Relaxed surfaces of HgC2N2S2 (C2/m)

Miller indices refer to the conventional cell with roughly a = 10.9 Å, b = 4.0 Å, c = 6.4 Å, beta = 95.3°. A slab's termination, or an adsorbate's site, needn't be the most stable one. Unless it was free, the lattice is the bulk crystal's, which may come from another functional.

A (001) slab (4 C, 2 Hg, 4 N and 4 S atoms), relaxed in r2SCAN+rVV10:
14
Lattice="3.9781 0 0 -1.989 5.4252 0 0 0 24.7123" pbc="T T F"
S 1.989 4.184 7.121
C 1.989 2.673 7.784
N 1.989 1.583 8.212
Hg 0 0.002 9.202
N 0 3.852 10.158
C 0 2.766 10.596
S 0 1.262 11.274
S 1.989 3.67 13.439
C 1.989 2.166 14.116
N 1.989 1.08 14.554
Hg 1.989 4.93 15.511
N 0 3.349 16.5
C 0 2.259 16.928
S 0 0.748 17.591

A (11-1) slab (8 C, 4 Hg, 8 N and 8 S atoms), relaxed in r2SCAN+rVV10:
28
Lattice="5.7783 0 0 -1.8324 7.2981 0 0 0 25.2669" pbc="T T F"
S 1.275 2.206 7.243
N 0.413 5.931 7.728
Hg 0.201 0.142 7.907
C 1.542 5.69 7.875
C 2.718 1.833 7.955
S 3.13 5.265 8.049
N 3.747 1.606 8.464
N 0.838 0.41 10.394
S -0.213 3.942 10.52
C 1.877 0.148 10.865
Hg 4.429 1.861 11.061
C 1.241 3.545 11.182
S 1.502 7.03 11.51
N 2.287 3.308 11.655
N 5.162 2.166 13.611
S 4.114 5.742 13.757
C 0.429 1.929 14.085
Hg 3.019 3.612 14.206
C -0.207 5.326 14.401
S 1.884 1.532 14.746
N 0.832 5.063 14.872
N 3.702 3.868 16.803
S 4.318 0.209 17.218
C 4.73 3.641 17.312
Hg 1.469 5.332 17.36
C -1.704 7.082 17.392
N -0.576 6.841 17.539
S 0.395 3.268 18.024

A (110) slab (8 C, 4 Hg, 8 N and 8 S atoms), relaxed in r2SCAN+rVV10:
28
Lattice="5.7783 0 0 -0.463 6.3703 0 0 0 28.0397" pbc="T T F"
S 4.492 4.312 7.617
N 1.793 5.115 7.637
C 2.913 4.802 7.656
Hg -0.265 6.263 8.576
S 1.234 2.014 9.076
C 2.686 1.357 9.513
N 3.722 0.923 9.841
N 0.371 5.305 10.912
C 1.414 4.859 11.2
S 2.872 4.189 11.573
Hg 3.975 6.274 12.189
S 5.588 1.97 12.767
C 1.252 1.281 13.165
N 2.287 0.826 13.468
N 4.698 5.246 14.571
C -0.045 4.791 14.875
S 1.398 4.102 15.273
Hg 2.548 6.168 15.851
S 4.114 1.883 16.467
C 5.571 1.213 16.84
N 0.836 0.767 17.128
N 3.264 5.149 18.199
C 4.3 4.715 18.527
S -0.027 4.058 18.964
Hg 1.01 6.179 19.464
N 5.193 0.957 20.403
C 4.072 1.27 20.384
S 2.494 1.759 20.422

A (111) slab (8 C, 4 Hg, 8 N and 8 S atoms), relaxed in r2SCAN+rVV10:
28
Lattice="5.7783 0 0 0.9063 7.4699 0 0 0 26.9764" pbc="T T F"
S 5.88 6.066 6.995
C 4.275 6.28 7.33
N 3.132 6.392 7.517
Hg 1.111 7.336 8.756
S 1.289 1.516 10.147
C 2.719 0.694 10.266
N 3.741 0.135 10.373
S 4.199 4.026 10.383
C 2.756 4.819 10.389
N 1.722 5.367 10.366
Hg 5.34 5.518 11.933
N 6.086 3.425 13.444
S 6.502 7.045 13.43
S 2.759 2.037 13.546
C 1.333 2.863 13.503
N 3.175 5.657 13.533
C 2.15 6.219 13.474
Hg 3.922 3.564 15.044
N 4.614 1.478 16.603
N 1.761 3.715 16.61
C 0.727 4.264 16.587
S 5.062 5.057 16.593
C 5.636 0.918 16.71
S 1.288 0.097 16.829
Hg 2.372 1.747 18.221
N 0.35 2.691 19.46
C 4.986 2.802 19.647
S 3.381 3.017 19.982

A (010) slab (12 C, 6 Hg, 12 N and 12 S atoms), relaxed in r2SCAN+rVV10 with the first 14 atoms held:
42
Lattice="6.3871 0 0 0.8377 10.818 0 0 0 24.0852" pbc="T T F"
Hg 0 0 11.048
S 4.387 1.397 11.048
C 5.178 2.855 11.048
N 5.704 3.91 11.048
N 1.521 6.908 11.048
C 2.047 7.963 11.048
S 2.838 9.421 11.048
N 1.102 1.499 13.037
C 1.628 2.554 13.037
S 2.419 4.012 13.037
Hg 0.419 5.409 13.037
S 4.806 6.806 13.037
C 5.597 8.264 13.037
N 6.123 9.319 13.037
S 4.435 1.358 6.859
S 2.79 9.46 6.859
C 5.152 2.828 7.142
C 2.073 7.99 7.142
Hg 0 0 7.272
N 5.615 3.882 7.319
N 1.61 6.936 7.319
Hg 0.419 5.409 8.949
N 1.034 1.467 9.019
C 1.574 2.508 9.048
C 5.651 8.31 9.048
N 6.191 9.351 9.019
S 2.378 3.937 9.095
S 4.847 6.881 9.095
S 4.428 1.472 14.99
C 5.232 2.901 15.038
C 1.992 7.917 15.038
S 2.797 9.346 14.99
Hg 0 0 15.136
N 5.772 3.942 15.066
N 1.453 6.876 15.066
N 1.191 1.527 16.766
Hg 0.419 5.409 16.813
N 6.034 9.291 16.766
C 1.654 2.581 16.943
C 5.571 8.237 16.943
S 2.371 4.051 17.226
S 4.854 6.767 17.226

A (001) slab (6 C, 3 Hg, 6 N and 6 S atoms), relaxed in r2SCAN+rVV10 with the first 7 atoms held:
21
Lattice="3.9781 0 0 -1.989 5.4252 0 0 0 31.0804" pbc="T T F"
S 1.989 3.694 13.438
C 1.989 2.179 14.114
N 1.989 1.087 14.558
Hg 1.989 4.932 15.54
N 0 3.352 16.523
C 0 2.26 16.966
S 0 0.745 17.642
S 1.989 4.184 7.121
C 1.989 2.673 7.784
N 1.989 1.583 8.212
Hg 0 0.002 9.202
N 0 3.852 10.158
C 0 2.766 10.596
S 0 1.262 11.274
S 1.989 3.177 19.807
C 1.989 1.673 20.484
N 1.989 0.587 20.922
Hg 1.989 4.437 21.879
N 0 2.855 22.869
C 0 1.766 23.296
S 0 0.255 23.959
